Relaxed structures: Y3GeTe2

In Y3GeTe2, one Te atom in 12 (site 1 of 3) was replaced by P, Cl or I. All runs used one cell of 36 atoms, in which the atoms and the lattice relaxed.

Y3GeTe2 (C2/m), relaxed in HSE06:
{"group": "C2/m", "cell": {"a": 7.414, "b": 12.828, "c": 7.483, "beta": 109.25}, "sites": [["Ge", "4g", 0, 0.3321, 0], ["Te", "2a", 0, 0, 0], ["Te", "2d", 0, 0.5, 0.5], ["Te", "4h", 0, 0.1597, 0.5], ["Y", "4i", 0.2204, 0.5, 0.2225], ["Y", "8j", 0.2468, 0.3234, 0.7724]]}

Y3GeTe2 (C2/m), relaxed in HSEsol:
{"group": "C2/m", "cell": {"a": 7.345, "b": 12.707, "c": 7.407, "beta": 109.27}, "sites": [["Ge", "4g", 0, 0.332, 0], ["Te", "2a", 0, 0, 0], ["Te", "2d", 0, 0.5, 0.5], ["Te", "4h", 0, 0.1595, 0.5], ["Y", "4i", 0.2213, 0.5, 0.2232], ["Y", "8j", 0.2468, 0.3238, 0.7714]]}

P substituting for Te (site 1 of 3) in Y3GeTe2 (C2/m), 1 in 12, relaxed in r2SCAN:
{"group": "C2/m", "cell": {"a": 14.387, "b": 12.787, "c": 12.14, "beta": 115.89}, "sites": [["Ge", "4g", 0, 0.3314, 0], ["Ge", "8j", 0.1654, 0.1669, 0.3321], ["P", "2a", 0, 0, 0], ["Te", "2c", 0, 0, 0.5], ["Te", "4h", 0, 0.3403, 0.5], ["Te", "4i", 0.1658, 0.5, 0.8333], ["Te", "4i", 0.1658, 0.5, 0.3335], ["Te", "8j", 0.1712, 0.1637, 0.8346], ["Y", "4i", 0.013, 0, 0.243], ["Y", "4i", 0.1476, 0.5, 0.0728], ["Y", "4i", 0.1871, 0.5, 0.5955], ["Y", "8j", 0.0057, 0.3218, 0.2392], ["Y", "8j", 0.1501, 0.1639, 0.0852], ["Y", "8j", 0.1731, 0.1766, 0.5732]]}

P substituting for Te (site 1 of 3) in Y3GeTe2 (C2/m), 1 in 12, relaxed in PBEsol:
{"group": "C2/m", "cell": {"a": 14.167, "b": 12.607, "c": 11.967, "beta": 115.83}, "sites": [["Ge", "4g", 0, 0.331, 0], ["Ge", "8j", 0.1652, 0.167, 0.3319], ["P", "2a", 0, 0, 0], ["Te", "2c", 0, 0, 0.5], ["Te", "4h", 0, 0.341, 0.5], ["Te", "4i", 0.1657, 0.5, 0.8332], ["Te", "4i", 0.1658, 0.5, 0.3335], ["Te", "8j", 0.1718, 0.1638, 0.8347], ["Y", "4i", 0.0113, 0, 0.2423], ["Y", "4i", 0.1486, 0.5, 0.0736], ["Y", "4i", 0.186, 0.5, 0.5946], ["Y", "8j", 0.0049, 0.3228, 0.2401], ["Y", "8j", 0.151, 0.1631, 0.0846], ["Y", "8j", 0.1725, 0.1759, 0.5739]]}

P substituting for Te (site 1 of 3) in Y3GeTe2 (C2/m), 1 in 12, relaxed in HSE06:
{"group": "C2/m", "cell": {"a": 14.328, "b": 12.749, "c": 12.1, "beta": 115.84}, "sites": [["Ge", "4g", 0, 0.3313, 0], ["Ge", "8j", 0.1654, 0.167, 0.3321], ["P", "2a", 0, 0, 0], ["Te", "2c", 0, 0, 0.5], ["Te", "4h", 0, 0.3408, 0.5], ["Te", "4i", 0.1657, 0.5, 0.8332], ["Te", "4i", 0.1658, 0.5, 0.3335], ["Te", "8j", 0.1714, 0.1636, 0.8345], ["Y", "4i", 0.0127, 0, 0.2427], ["Y", "4i", 0.1479, 0.5, 0.073], ["Y", "4i", 0.1868, 0.5, 0.5952], ["Y", "8j", 0.0054, 0.3221, 0.2394], ["Y", "8j", 0.1503, 0.1636, 0.085], ["Y", "8j", 0.1729, 0.1764, 0.5733]]}

Cl substituting for Te (site 1 of 3) in Y3GeTe2 (C2/m), 1 in 12, relaxed in r2SCAN:
{"group": "C2/m", "cell": {"a": 14.369, "b": 12.808, "c": 12.132, "beta": 115.7}, "sites": [["Cl", "2a", 0, 0, 0], ["Ge", "4g", 0, 0.3308, 0], ["Ge", "8j", 0.1656, 0.1672, 0.3316], ["Te", "2c", 0, 0, 0.5], ["Te", "4h", 0, 0.3399, 0.5], ["Te", "4i", 0.1662, 0.5, 0.3336], ["Te", "4i", 0.1693, 0.5, 0.8355], ["Te", "8j", 0.1674, 0.16, 0.8348], ["Y", "4i", 0.0185, 0, 0.2594], ["Y", "4i", 0.1467, 0.5, 0.073], ["Y", "4i", 0.1867, 0.5, 0.5952], ["Y", "8j", 0.0062, 0.3231, 0.2399], ["Y", "8j", 0.1591, 0.1768, 0.0925], ["Y", "8j", 0.1737, 0.1766, 0.5738]]}

Cl substituting for Te (site 1 of 3) in Y3GeTe2 (C2/m), 1 in 12, relaxed in PBEsol:
{"group": "C2/m", "cell": {"a": 14.154, "b": 12.617, "c": 11.956, "beta": 115.68}, "sites": [["Cl", "2a", 0, 0, 0], ["Ge", "4g", 0, 0.3304, 0], ["Ge", "8j", 0.1653, 0.1673, 0.3316], ["Te", "2c", 0, 0, 0.5], ["Te", "4h", 0, 0.3407, 0.5], ["Te", "4i", 0.1662, 0.5, 0.3338], ["Te", "4i", 0.1685, 0.5, 0.8352], ["Te", "8j", 0.1685, 0.1603, 0.8348], ["Y", "4i", 0.0164, 0, 0.2566], ["Y", "4i", 0.1476, 0.5, 0.0739], ["Y", "4i", 0.1858, 0.5, 0.5947], ["Y", "8j", 0.0052, 0.3239, 0.2406], ["Y", "8j", 0.1586, 0.174, 0.0908], ["Y", "8j", 0.1729, 0.1759, 0.5745]]}

Cl substituting for Te (site 1 of 3) in Y3GeTe2 (C2/m), 1 in 12, relaxed in HSE06:
{"group": "C2/m", "cell": {"a": 14.313, "b": 12.77, "c": 12.089, "beta": 115.65}, "sites": [["Cl", "2a", 0, 0, 0], ["Ge", "4g", 0, 0.3308, 0], ["Ge", "8j", 0.1657, 0.1674, 0.3317], ["Te", "2c", 0, 0, 0.5], ["Te", "4h", 0, 0.3403, 0.5], ["Te", "4i", 0.1663, 0.5, 0.3337], ["Te", "4i", 0.1693, 0.5, 0.8355], ["Te", "8j", 0.1672, 0.1596, 0.8347], ["Y", "4i", 0.0185, 0, 0.2596], ["Y", "4i", 0.1471, 0.5, 0.0734], ["Y", "4i", 0.1864, 0.5, 0.5948], ["Y", "8j", 0.006, 0.3235, 0.2402], ["Y", "8j", 0.1596, 0.177, 0.0925], ["Y", "8j", 0.1733, 0.1762, 0.574]]}

I substituting for Te (site 1 of 3) in Y3GeTe2 (C2/m), 1 in 12, relaxed in r2SCAN:
{"group": "C2/m", "cell": {"a": 14.4, "b": 12.88, "c": 12.19, "beta": 115.57}, "sites": [["Ge", "4g", 0, 0.3318, 0], ["Ge", "8j", 0.167, 0.168, 0.3331], ["I", "2a", 0, 0, 0], ["Te", "2c", 0, 0, 0.5], ["Te", "4h", 0, 0.3397, 0.5], ["Te", "4i", 0.1667, 0.5, 0.3334], ["Te", "4i", 0.1687, 0.5, 0.8346], ["Te", "8j", 0.1641, 0.1577, 0.8336], ["Y", "4i", 0.0223, 0, 0.268], ["Y", "4i", 0.1469, 0.5, 0.0727], ["Y", "4i", 0.1858, 0.5, 0.5941], ["Y", "8j", 0.0071, 0.3236, 0.2403], ["Y", "8j", 0.1644, 0.1832, 0.0966], ["Y", "8j", 0.1736, 0.1765, 0.5737]]}

I substituting for Te (site 1 of 3) in Y3GeTe2 (C2/m), 1 in 12, relaxed in PBEsol:
{"group": "C2/m", "cell": {"a": 14.172, "b": 12.694, "c": 12.012, "beta": 115.48}, "sites": [["Ge", "4g", 0, 0.3314, 0], ["Ge", "8j", 0.167, 0.1684, 0.3332], ["I", "2a", 0, 0, 0], ["Te", "2c", 0, 0, 0.5], ["Te", "4h", 0, 0.3403, 0.5], ["Te", "4i", 0.1667, 0.5, 0.3334], ["Te", "4i", 0.1685, 0.5, 0.8346], ["Te", "8j", 0.1643, 0.1572, 0.8336], ["Y", "4i", 0.0212, 0, 0.2663], ["Y", "4i", 0.148, 0.5, 0.0735], ["Y", "4i", 0.1848, 0.5, 0.5934], ["Y", "8j", 0.0061, 0.3245, 0.2411], ["Y", "8j", 0.1648, 0.1815, 0.0954], ["Y", "8j", 0.1726, 0.1755, 0.5746]]}

I substituting for Te (site 1 of 3) in Y3GeTe2 (C2/m), 1 in 12, relaxed in HSE06:
{"group": "C2/m", "cell": {"a": 14.342, "b": 12.837, "c": 12.144, "beta": 115.53}, "sites": [["Ge", "4g", 0, 0.3317, 0], ["Ge", "8j", 0.1671, 0.1682, 0.3331], ["I", "2a", 0, 0, 0], ["Te", "2c", 0, 0, 0.5], ["Te", "4h", 0, 0.34, 0.5], ["Te", "4i", 0.1668, 0.5, 0.3334], ["Te", "4i", 0.1688, 0.5, 0.8347], ["Te", "8j", 0.164, 0.1573, 0.8336], ["Y", "4i", 0.0222, 0, 0.2678], ["Y", "4i", 0.1473, 0.5, 0.073], ["Y", "4i", 0.1856, 0.5, 0.5939], ["Y", "8j", 0.0068, 0.324, 0.2406], ["Y", "8j", 0.1647, 0.183, 0.0964], ["Y", "8j", 0.1732, 0.176, 0.574]]}

I substituting for Te (site 1 of 3) in Y3GeTe2 (C2/m), 1 in 12, relaxed in HSEsol:
{"group": "C2/m", "cell": {"a": 14.196, "b": 12.712, "c": 12.025, "beta": 115.5}, "sites": [["Ge", "4g", 0, 0.3316, 0], ["Ge", "8j", 0.1671, 0.1683, 0.3331], ["I", "2a", 0, 0, 0], ["Te", "2c", 0, 0, 0.5], ["Te", "4h", 0, 0.3402, 0.5], ["Te", "4i", 0.1667, 0.5, 0.3334], ["Te", "4i", 0.1687, 0.5, 0.8347], ["Te", "8j", 0.1642, 0.1572, 0.8336], ["Y", "4i", 0.0215, 0, 0.2668], ["Y", "4i", 0.1478, 0.5, 0.0734], ["Y", "4i", 0.1851, 0.5, 0.5936], ["Y", "8j", 0.0063, 0.3243, 0.2409], ["Y", "8j", 0.1646, 0.182, 0.0957], ["Y", "8j", 0.1728, 0.1756, 0.5744]]}
